Relaxed structures from a DFT study of SiH3Cl adsorbed on Si-terminated CoSi2(111) precovered with 16.1 Si per nm²

They can include metastable forms and reference structures, such as a clean host or a free molecule. Learned potentials proposed many of the starting structures, and made any amorphous part.

A slab (ClCo36H3Si91), relaxed in rev-vdW-DF2 with the first 54 atoms held:
131
Lattice="11.3475 0 0 -5.6737 9.8272 0 0 0 32.5" pbc="T T F"
Si 0 2.184 6
Si 3.783 2.184 6
Si 7.565 2.184 6
Si -1.891 5.46 6
Si 1.891 5.46 6
Si 5.674 5.46 6
Si -3.782 8.735 6
Si 0 8.735 6
Si 3.783 8.735 6
Co 1.891 1.092 6.772
Co 5.674 1.092 6.772
Co 9.456 1.092 6.772
Co 0 4.368 6.772
Co 3.783 4.368 6.772
Co 7.565 4.368 6.772
Co -1.891 7.643 6.772
Co 1.891 7.643 6.772
Co 5.674 7.643 6.772
Si 0 0 7.544
Si 3.783 0 7.544
Si 7.565 0 7.544
Si -1.891 3.276 7.544
Si 1.891 3.276 7.544
Si 5.674 3.276 7.544
Si -3.783 6.552 7.544
Si 0 6.552 7.544
Si 3.783 6.552 7.544
Si 1.891 1.092 9.088
Si 5.674 1.092 9.088
Si 9.456 1.092 9.088
Si 0 4.368 9.088
Si 3.783 4.368 9.088
Si 7.565 4.368 9.088
Si -1.891 7.643 9.088
Si 1.891 7.643 9.088
Si 5.674 7.643 9.088
Co 0 0 9.861
Co 3.783 0 9.861
Co 7.565 0 9.861
Co -1.891 3.276 9.861
Co 1.891 3.276 9.861
Co 5.674 3.276 9.861
Co -3.783 6.552 9.861
Co 0 6.552 9.861
Co 3.783 6.552 9.861
Si 0 2.184 10.633
Si 3.783 2.184 10.633
Si 7.565 2.184 10.633
Si -1.891 5.46 10.633
Si 1.891 5.46 10.633
Si 5.674 5.46 10.633
Si -3.782 8.735 10.633
Si 0 8.735 10.633
Si 3.783 8.735 10.633
Si -1.856 3.255 12.184
Si 1.927 3.256 12.183
Si 5.708 3.256 12.183
Si -3.748 6.532 12.184
Si 0.036 6.532 12.184
Si 3.818 6.531 12.184
Si -5.638 9.807 12.184
Si -1.856 9.809 12.183
Si 1.926 9.807 12.184
Co 0.03 2.167 12.948
Co 7.594 2.167 12.948
Co -1.862 5.443 12.944
Co 1.921 5.443 12.948
Co 5.702 5.443 12.948
Co -3.753 8.719 12.947
Co 0.03 8.719 12.947
Co 3.812 8.719 12.947
Co 3.812 2.168 12.951
Si 1.914 1.079 13.711
Si 5.696 1.08 13.711
Si 9.479 1.079 13.71
Si 0.023 4.355 13.707
Si 3.805 4.355 13.712
Si 7.588 4.355 13.707
Si -1.868 7.631 13.708
Si 1.914 7.631 13.71
Si 5.696 7.631 13.71
Si 7.594 2.167 15.25
Si -1.862 5.444 15.245
Si -3.752 8.719 15.249
Si 0.029 8.72 15.249
Si 3.812 8.719 15.249
Si 0.03 2.167 15.25
Si 3.812 2.168 15.255
Si 1.921 5.443 15.251
Si 5.703 5.443 15.251
Co 0.025 4.354 16.046
Co 7.595 4.354 16.046
Co -1.864 7.626 16.047
Co 1.918 7.629 16.05
Co 5.702 7.629 16.05
Co 1.918 1.076 16.053
Co 5.702 1.076 16.053
Co 9.484 1.076 16.051
Co 3.81 4.354 16.055
Si -1.867 3.262 16.774
Si 1.913 3.264 16.775
Si 5.7 3.263 16.775
Si -3.758 6.538 16.775
Si 0.024 6.538 16.774
Si 3.807 6.541 16.777
Si -5.65 9.814 16.779
Si -1.867 9.811 16.778
Si 1.916 9.814 16.779
Si 1.921 1.071 18.379
Si 5.704 1.071 18.378
Si 9.486 1.075 18.376
Si 0.023 4.354 18.369
Si 3.812 4.352 18.38
Si 7.6 4.354 18.369
Si -1.862 7.622 18.371
Si 1.917 7.628 18.373
Si 5.706 7.628 18.374
Si -1.863 3.26 19.413
Si 1.911 3.259 19.393
Si 5.711 3.258 19.395
Si -3.753 6.534 19.413
Si 0.028 6.534 19.413
Si 3.811 6.543 19.404
Si -5.646 9.81 19.416
Si -1.862 9.803 19.407
Si 1.921 9.81 19.416
H 2.563 4.835 22.324
H 5.01 4.837 22.327
Cl 3.788 2.208 22.521
Si 3.786 4.244 22.93
H 3.784 4.413 24.407

A slab (ClCo36H3Si91), relaxed in rev-vdW-DF2 with the first 54 atoms held:
131
Lattice="11.3475 0 0 -5.6737 9.8272 0 0 0 32.5" pbc="T T F"
Si 0 2.184 6
Si 3.783 2.184 6
Si 7.565 2.184 6
Si -1.891 5.46 6
Si 1.891 5.46 6
Si 5.674 5.46 6
Si -3.782 8.735 6
Si 0 8.735 6
Si 3.783 8.735 6
Co 1.891 1.092 6.772
Co 5.674 1.092 6.772
Co 9.456 1.092 6.772
Co 0 4.368 6.772
Co 3.783 4.368 6.772
Co 7.565 4.368 6.772
Co -1.891 7.643 6.772
Co 1.891 7.643 6.772
Co 5.674 7.643 6.772
Si 0 0 7.544
Si 3.783 0 7.544
Si 7.565 0 7.544
Si -1.891 3.276 7.544
Si 1.891 3.276 7.544
Si 5.674 3.276 7.544
Si -3.783 6.552 7.544
Si 0 6.552 7.544
Si 3.783 6.552 7.544
Si 1.891 1.092 9.088
Si 5.674 1.092 9.088
Si 9.456 1.092 9.088
Si 0 4.368 9.088
Si 3.783 4.368 9.088
Si 7.565 4.368 9.088
Si -1.891 7.643 9.088
Si 1.891 7.643 9.088
Si 5.674 7.643 9.088
Co 0 0 9.861
Co 3.783 0 9.861
Co 7.565 0 9.861
Co -1.891 3.276 9.861
Co 1.891 3.276 9.861
Co 5.674 3.276 9.861
Co -3.783 6.552 9.861
Co 0 6.552 9.861
Co 3.783 6.552 9.861
Si 0 2.184 10.633
Si 3.783 2.184 10.633
Si 7.565 2.184 10.633
Si -1.891 5.46 10.633
Si 1.891 5.46 10.633
Si 5.674 5.46 10.633
Si -3.782 8.735 10.633
Si 0 8.735 10.633
Si 3.783 8.735 10.633
Si -1.856 3.255 12.184
Si 1.926 3.257 12.183
Si 5.709 3.255 12.184
Si -3.747 6.53 12.184
Si 0.036 6.531 12.183
Si 3.817 6.531 12.184
Si -5.639 9.807 12.184
Si -1.855 9.807 12.184
Si 1.927 9.807 12.184
Co 0.03 2.167 12.948
Co 3.812 2.167 12.947
Co 7.595 2.167 12.947
Co -1.861 5.442 12.948
Co 5.703 5.442 12.947
Co -3.754 8.718 12.945
Co 0.03 8.718 12.948
Co 3.812 8.719 12.948
Co 1.921 5.443 12.951
Si 1.914 1.079 13.708
Si 5.697 1.079 13.71
Si 9.479 1.079 13.71
Si 0.023 4.355 13.711
Si 3.805 4.355 13.71
Si 7.588 4.354 13.71
Si -1.868 7.63 13.707
Si 1.914 7.63 13.71
Si 5.696 7.63 13.709
Si 3.812 2.167 15.249
Si 7.595 2.167 15.25
Si 5.704 5.442 15.25
Si -3.755 8.717 15.246
Si 3.813 8.719 15.25
Si 0.03 2.167 15.25
Si -1.861 5.442 15.251
Si 1.921 5.442 15.254
Si 0.03 8.718 15.251
Co 1.919 1.073 16.047
Co 5.701 1.077 16.05
Co -1.867 7.629 16.045
Co 5.702 7.627 16.05
Co 9.484 1.077 16.051
Co 0.028 4.35 16.054
Co 3.812 4.351 16.051
Co 7.593 4.351 16.052
Co 1.922 7.63 16.052
Si -1.867 3.262 16.781
Si 1.917 3.259 16.777
Si 5.699 3.262 16.778
Si -3.759 6.537 16.776
Si 0.024 6.539 16.769
Si 3.808 6.537 16.778
Si -5.65 9.813 16.777
Si -1.866 9.813 16.775
Si 1.916 9.815 16.777
Si 1.921 1.07 18.372
Si 5.7 1.075 18.374
Si 9.487 1.076 18.375
Si 0.03 4.342 18.379
Si 3.813 4.349 18.376
Si 7.595 4.35 18.377
Si -1.872 7.631 18.368
Si 1.925 7.628 18.376
Si 5.704 7.626 18.374
Si -1.864 3.257 19.419
Si 1.923 3.253 19.405
Si 5.703 3.258 19.414
Si -3.755 6.535 19.415
Si 0.02 6.535 19.376
Si 3.815 6.532 19.41
Si -5.645 9.81 19.413
Si -1.863 9.81 19.415
Si 1.92 9.815 19.408
H 1.991 7.671 21.861
Cl 1.016 5.038 22.625
H -0.33 7.624 22.645
Si 1.045 7.1 22.859
H 1.511 7.386 24.243

A slab (ClCo36H3Si91), relaxed in rev-vdW-DF2 with the first 54 atoms held:
131
Lattice="11.3475 0 0 -5.6737 9.8272 0 0 0 32.5" pbc="T T F"
Si 0 2.184 6
Si 3.783 2.184 6
Si 7.565 2.184 6
Si -1.891 5.46 6
Si 1.891 5.46 6
Si 5.674 5.46 6
Si -3.782 8.735 6
Si 0 8.735 6
Si 3.783 8.735 6
Co 1.891 1.092 6.772
Co 5.674 1.092 6.772
Co 9.456 1.092 6.772
Co 0 4.368 6.772
Co 3.783 4.368 6.772
Co 7.565 4.368 6.772
Co -1.891 7.643 6.772
Co 1.891 7.643 6.772
Co 5.674 7.643 6.772
Si 0 0 7.544
Si 3.783 0 7.544
Si 7.565 0 7.544
Si -1.891 3.276 7.544
Si 1.891 3.276 7.544
Si 5.674 3.276 7.544
Si -3.783 6.552 7.544
Si 0 6.552 7.544
Si 3.783 6.552 7.544
Si 1.891 1.092 9.088
Si 5.674 1.092 9.088
Si 9.456 1.092 9.088
Si 0 4.368 9.088
Si 3.783 4.368 9.088
Si 7.565 4.368 9.088
Si -1.891 7.643 9.088
Si 1.891 7.643 9.088
Si 5.674 7.643 9.088
Co 0 0 9.861
Co 3.783 0 9.861
Co 7.565 0 9.861
Co -1.891 3.276 9.861
Co 1.891 3.276 9.861
Co 5.674 3.276 9.861
Co -3.783 6.552 9.861
Co 0 6.552 9.861
Co 3.783 6.552 9.861
Si 0 2.184 10.633
Si 3.783 2.184 10.633
Si 7.565 2.184 10.633
Si -1.891 5.46 10.633
Si 1.891 5.46 10.633
Si 5.674 5.46 10.633
Si -3.782 8.735 10.633
Si 0 8.735 10.633
Si 3.783 8.735 10.633
Si -1.856 3.256 12.184
Si 1.926 3.255 12.184
Si 5.708 3.256 12.184
Si -3.747 6.532 12.183
Si 0.035 6.531 12.183
Si 3.818 6.531 12.184
Si -5.638 9.806 12.183
Si -1.857 9.806 12.184
Si 1.926 9.806 12.184
Co 0.03 2.167 12.947
Co 3.812 2.167 12.947
Co 7.594 2.166 12.944
Co -1.862 5.443 12.948
Co 1.921 5.443 12.947
Co 5.703 5.443 12.948
Co 0.029 8.718 12.948
Co 3.812 8.718 12.947
Co -3.753 8.718 12.951
Si 1.914 1.079 13.711
Si 5.696 1.079 13.709
Si 9.479 1.079 13.707
Si 0.023 4.355 13.709
Si 3.805 4.355 13.71
Si 7.588 4.354 13.707
Si -1.868 7.63 13.711
Si 1.914 7.63 13.71
Si 5.697 7.631 13.711
Si 0.029 2.166 15.249
Si 3.811 2.168 15.25
Si 7.593 2.166 15.246
Si 1.921 5.443 15.249
Si 3.812 8.719 15.25
Si -1.862 5.443 15.251
Si 5.703 5.443 15.25
Si -3.753 8.719 15.254
Si 0.031 8.719 15.25
Co 5.7 1.077 16.049
Co 9.481 1.078 16.046
Co 7.592 4.348 16.045
Co 0.028 4.351 16.049
Co 1.919 1.078 16.052
Co 3.81 4.353 16.052
Co -1.861 7.628 16.053
Co 1.92 7.627 16.05
Co 5.7 7.628 16.054
Si -1.867 3.262 16.774
Si 1.916 3.263 16.779
Si 5.697 3.262 16.776
Si -3.757 6.535 16.771
Si 0.026 6.536 16.777
Si 3.806 6.537 16.78
Si -5.652 9.816 16.776
Si -1.867 9.814 16.779
Si 1.914 9.813 16.776
Si 1.92 1.076 18.377
Si 5.703 1.075 18.374
Si 9.48 1.078 18.37
Si 0.028 4.348 18.373
Si 7.594 4.34 18.368
Si 3.812 4.351 18.376
Si -1.859 7.628 18.376
Si 1.923 7.627 18.375
Si 5.696 7.63 18.379
Si -1.864 3.259 19.415
Si 1.919 3.26 19.414
Si 5.702 3.258 19.414
Si -3.759 6.527 19.38
Si 0.033 6.532 19.406
Si 3.809 6.534 19.419
Si -5.651 9.817 19.401
Si -1.863 9.814 19.411
Si 1.919 9.811 19.413
H -1.708 7.646 21.863
Cl -4.44 8.325 22.603
H -3.044 5.767 22.69
Si -2.713 7.205 22.871
H -2.22 7.466 24.249

A slab (ClCo36H3Si91), relaxed in rev-vdW-DF2 with the first 54 atoms held:
131
Lattice="11.3475 0 0 -5.6737 9.8272 0 0 0 32.5" pbc="T T F"
Si 0 2.184 6
Si 3.783 2.184 6
Si 7.565 2.184 6
Si -1.891 5.46 6
Si 1.891 5.46 6
Si 5.674 5.46 6
Si -3.782 8.735 6
Si 0 8.735 6
Si 3.783 8.735 6
Co 1.891 1.092 6.772
Co 5.674 1.092 6.772
Co 9.456 1.092 6.772
Co 0 4.368 6.772
Co 3.783 4.368 6.772
Co 7.565 4.368 6.772
Co -1.891 7.643 6.772
Co 1.891 7.643 6.772
Co 5.674 7.643 6.772
Si 0 0 7.544
Si 3.783 0 7.544
Si 7.565 0 7.544
Si -1.891 3.276 7.544
Si 1.891 3.276 7.544
Si 5.674 3.276 7.544
Si -3.783 6.552 7.544
Si 0 6.552 7.544
Si 3.783 6.552 7.544
Si 1.891 1.092 9.088
Si 5.674 1.092 9.088
Si 9.456 1.092 9.088
Si 0 4.368 9.088
Si 3.783 4.368 9.088
Si 7.565 4.368 9.088
Si -1.891 7.643 9.088
Si 1.891 7.643 9.088
Si 5.674 7.643 9.088
Co 0 0 9.861
Co 3.783 0 9.861
Co 7.565 0 9.861
Co -1.891 3.276 9.861
Co 1.891 3.276 9.861
Co 5.674 3.276 9.861
Co -3.783 6.552 9.861
Co 0 6.552 9.861
Co 3.783 6.552 9.861
Si 0 2.184 10.633
Si 3.783 2.184 10.633
Si 7.565 2.184 10.633
Si -1.891 5.46 10.633
Si 1.891 5.46 10.633
Si 5.674 5.46 10.633
Si -3.782 8.735 10.633
Si 0 8.735 10.633
Si 3.783 8.735 10.633
Si -1.857 3.256 12.183
Si 1.926 3.255 12.184
Si 5.709 3.256 12.184
Si -3.748 6.531 12.183
Si 0.034 6.531 12.184
Si 3.818 6.531 12.184
Si -5.638 9.807 12.184
Si -1.856 9.807 12.184
Si 1.926 9.808 12.184
Co 0.029 2.167 12.947
Co 3.812 2.167 12.947
Co 7.594 2.167 12.949
Co -1.863 5.442 12.95
Co 1.921 5.443 12.946
Co 5.703 5.442 12.949
Co -3.753 8.719 12.948
Co 0.029 8.719 12.946
Co 3.812 8.719 12.945
Si 1.914 1.079 13.711
Si 5.696 1.079 13.71
Si 9.479 1.079 13.709
Si 0.022 4.355 13.709
Si 3.805 4.354 13.71
Si 7.587 4.355 13.712
Si -1.869 7.63 13.709
Si 1.914 7.63 13.708
Si 5.696 7.63 13.709
Si 0.029 2.167 15.25
Si 3.812 2.167 15.25
Si 1.921 5.443 15.248
Si 0.03 8.719 15.248
Si 3.812 8.719 15.247
Si 7.594 2.167 15.251
Si -1.863 5.442 15.253
Si 5.703 5.442 15.251
Si -3.753 8.719 15.25
Co 9.484 1.075 16.048
Co 0.029 4.352 16.049
Co -1.863 7.63 16.049
Co 1.92 7.629 16.048
Co 5.699 7.629 16.048
Co 1.919 1.077 16.052
Co 5.7 1.075 16.05
Co 3.808 4.352 16.05
Co 7.591 4.351 16.055
Si -1.866 3.261 16.776
Si 1.915 3.262 16.778
Si 5.696 3.261 16.78
Si -3.759 6.539 16.775
Si 0.025 6.539 16.773
Si 3.806 6.537 16.776
Si -5.649 9.814 16.777
Si -1.868 9.814 16.778
Si 1.915 9.814 16.776
Si 1.92 1.075 18.377
Si 5.703 1.073 18.375
Si 9.485 1.07 18.372
Si 7.592 4.349 18.38
Si 0.032 4.351 18.373
Si 3.81 4.352 18.375
Si -1.861 7.629 18.372
Si 1.925 7.63 18.371
Si 5.697 7.63 18.372
Si -1.861 3.254 19.397
Si 1.92 3.259 19.415
Si 5.698 3.257 19.41
Si -3.759 6.54 19.394
Si 0.034 6.538 19.4
Si 3.811 6.535 19.414
Si -5.646 9.811 19.414
Si -1.863 9.811 19.415
Si 1.92 9.811 19.414
H -0.824 4.668 22.265
H -2.035 6.793 22.261
Cl 7.644 4.436 22.581
Si -1.921 5.452 22.896
H -1.715 5.571 24.363

A slab (ClCo36H3Si91), relaxed in rev-vdW-DF2 with the first 54 atoms held:
131
Lattice="11.3475 0 0 -5.6737 9.8272 0 0 0 32.5" pbc="T T F"
Si 0 2.184 6
Si 3.783 2.184 6
Si 7.565 2.184 6
Si -1.891 5.46 6
Si 1.891 5.46 6
Si 5.674 5.46 6
Si -3.782 8.735 6
Si 0 8.735 6
Si 3.783 8.735 6
Co 1.891 1.092 6.772
Co 5.674 1.092 6.772
Co 9.456 1.092 6.772
Co 0 4.368 6.772
Co 3.783 4.368 6.772
Co 7.565 4.368 6.772
Co -1.891 7.643 6.772
Co 1.891 7.643 6.772
Co 5.674 7.643 6.772
Si 0 0 7.544
Si 3.783 0 7.544
Si 7.565 0 7.544
Si -1.891 3.276 7.544
Si 1.891 3.276 7.544
Si 5.674 3.276 7.544
Si -3.783 6.552 7.544
Si 0 6.552 7.544
Si 3.783 6.552 7.544
Si 1.891 1.092 9.088
Si 5.674 1.092 9.088
Si 9.456 1.092 9.088
Si 0 4.368 9.088
Si 3.783 4.368 9.088
Si 7.565 4.368 9.088
Si -1.891 7.643 9.088
Si 1.891 7.643 9.088
Si 5.674 7.643 9.088
Co 0 0 9.861
Co 3.783 0 9.861
Co 7.565 0 9.861
Co -1.891 3.276 9.861
Co 1.891 3.276 9.861
Co 5.674 3.276 9.861
Co -3.783 6.552 9.861
Co 0 6.552 9.861
Co 3.783 6.552 9.861
Si 0 2.184 10.633
Si 3.783 2.184 10.633
Si 7.565 2.184 10.633
Si -1.891 5.46 10.633
Si 1.891 5.46 10.633
Si 5.674 5.46 10.633
Si -3.782 8.735 10.633
Si 0 8.735 10.633
Si 3.783 8.735 10.633
Si -1.856 3.255 12.184
Si 1.927 3.255 12.183
Si 5.707 3.255 12.183
Si -3.748 6.531 12.184
Si 0.036 6.531 12.184
Si 3.818 6.531 12.184
Si -5.638 9.807 12.184
Si -1.856 9.808 12.184
Si 1.926 9.807 12.184
Co 0.03 2.166 12.948
Co 7.594 2.166 12.947
Co -1.861 5.443 12.944
Co 1.922 5.443 12.948
Co 5.703 5.442 12.947
Co -3.753 8.718 12.948
Co 0.03 8.718 12.947
Co 3.812 8.718 12.947
Co 3.811 2.167 12.951
Si 1.914 1.078 13.711
Si 5.696 1.079 13.71
Si 9.479 1.079 13.709
Si 0.023 4.354 13.707
Si 3.805 4.354 13.711
Si 7.588 4.354 13.707
Si -1.868 7.631 13.709
Si 1.914 7.63 13.71
Si 5.696 7.63 13.71
Si 7.593 2.167 15.249
Si -1.861 5.444 15.246
Si 5.704 5.442 15.25
Si 0.03 8.718 15.249
Si 3.812 8.718 15.249
Si 0.03 2.166 15.251
Si 3.812 2.166 15.254
Si 1.921 5.442 15.25
Si -3.753 8.717 15.25
Co 9.482 1.076 16.049
Co 0.025 4.353 16.046
Co 7.596 4.354 16.046
Co -1.863 7.627 16.049
Co 5.7 7.626 16.05
Co 1.918 1.073 16.054
Co 5.702 1.075 16.052
Co 3.811 4.352 16.054
Co 1.919 7.627 16.052
Si -1.867 3.261 16.774
Si 1.913 3.261 16.772
Si 5.702 3.262 16.776
Si -3.758 6.538 16.776
Si 0.025 6.538 16.776
Si 3.806 6.538 16.78
Si -5.652 9.812 16.776
Si -1.867 9.812 16.779
Si 1.916 9.812 16.778
Si 1.921 1.072 18.377
Si 5.705 1.075 18.377
Si 9.483 1.078 18.373
Si 0.022 4.356 18.369
Si 3.818 4.354 18.379
Si 7.601 4.354 18.37
Si -1.861 7.626 18.373
Si 1.922 7.626 18.376
Si 5.703 7.624 18.374
Si -1.862 3.26 19.415
Si 1.916 3.267 19.384
Si 5.711 3.261 19.4
Si -3.752 6.536 19.413
Si 0.029 6.536 19.414
Si 3.812 6.537 19.418
Si -5.65 9.808 19.404
Si -1.859 9.809 19.411
Si 1.922 9.811 19.414
H 1.822 0.895 21.854
Cl 3.856 2.841 22.593
H 0.95 3.007 22.736
Si 1.997 1.962 22.879
H 1.982 1.381 24.248
